Relaxed structures from a DFT study of the aqueous cleavage of the Si-Si bond of Si(OH)3-SiH2OH (a cluster model of silicon) by F⁻; 3 further explicit waters

They can include metastable forms and fragments. Learned potentials proposed many of the starting structures.

The reactants' complex (1 F, 12 H, 7 O and 2 Si atoms, charge -1, singlet), relaxed in B3LYP-D4 in a continuum of water:
22
pbc="F F F"
O -1.364 2.517 2.139
Si -0.546 1.491 1.139
O 0.875 1.092 1.871
O -0.266 2.257 -0.285
Si -1.929 -0.389 0.858
O -1.228 -1.49 -0.181
F 1.342 1.062 -1.853
O -0.4 -0.683 -2.556
O 2.513 -0.165 0.153
O 1.217 -2.61 0.442
H -0.947 3.357 2.39
H 1.548 0.626 1.297
H 0.377 1.824 -0.932
H -2.129 -1.122 2.135
H -3.274 0.009 0.351
H -0.968 -1.171 -1.098
H 0.289 0.014 -2.336
H -1.08 -0.22 -3.069
H 2.127 -1.071 0.185
H 2.135 0.252 -0.667
H 0.308 -2.287 0.233
H 1.398 -3.295 -0.218

The products' complex (1 F, 12 H, 7 O and 2 Si atoms, charge -1, singlet), relaxed in B3LYP-D4 in a continuum of water:
22
pbc="F F F"
O -0.092 2.448 -0.95
Si 0.346 2.387 0.621
O -0.726 1.594 1.539
O 1.877 1.871 0.83
Si -1.604 -2.081 1.483
O -0.798 -0.852 0.812
F 0.359 3.92 1.109
O 1.858 -0.775 0.452
O 1.644 -0.877 -2.358
O -0.88 -0.04 -1.659
H -0.942 -0.436 -0.729
H -0.691 -3.154 1.983
H 1.992 0.883 0.713
H -2.431 -1.649 2.651
H -2.54 -2.739 0.52
H -0.441 1.597 -1.326
H 0.883 -0.901 0.632
H 1.923 -0.861 -0.525
H 2.095 -0.128 -2.777
H -0.818 0.592 1.322
H 0.71 -0.578 -2.244
H -1.722 -0.223 -2.1

An intermediate (1 F, 12 H, 7 O and 2 Si atoms, charge -1, singlet), relaxed in B3LYP-D4 in a continuum of water:
22
pbc="F F F"
O 1.9 0.598 1.688
Si 1.727 -0.059 0.141
O 2.763 -1.337 -0.249
O 0.478 -1.186 0.696
Si 0.425 1.011 -1.497
O -1.159 0.522 -1.764
F 2.968 1.107 -0.474
O -1.152 -2.262 -1.259
O -1.594 -0.164 2.1
O -2.899 1.222 0.177
H 2.563 1.302 1.718
H 3.611 -1.031 -0.601
H -0.829 -0.551 1.592
H 0.407 2.481 -1.224
H 1.081 0.837 -2.824
H -0.543 -2.028 -0.52
H -1.332 -1.376 -1.635
H 0.82 -1.872 1.291
H -2.115 -0.927 2.392
H -2.465 0.75 0.936
H -2.836 2.165 0.395
H -1.821 0.8 -1.077

An intermediate (1 F, 12 H, 7 O and 2 Si atoms, charge -1, singlet), relaxed in B3LYP-D4 in a continuum of water:
22
pbc="F F F"
O -1.076 -1.1 1.818
Si 0.073 -0.01 2.146
O -0.276 1.433 1.476
O 1.597 -0.476 1.835
Si -0.447 -1.641 -1.878
O -1.764 -1.387 -0.712
F 0.016 0.136 3.75
O -2.394 1.326 -0.434
O 2.223 -0.089 -0.747
O 1.635 2.488 -0.036
H -1.36 -1.237 0.865
H 0.433 1.902 0.945
H 1.926 -0.39 0.9
H -0.497 -3.166 -1.992
H -1.202 -1.37 -3.18
H -2.568 -1.913 -0.844
H -2.258 0.371 -0.62
H -1.729 1.502 0.261
H 1.438 -0.57 -1.189
H 3.025 -0.453 -1.155
H 1.27 3.008 -0.768
H 1.932 1.638 -0.442
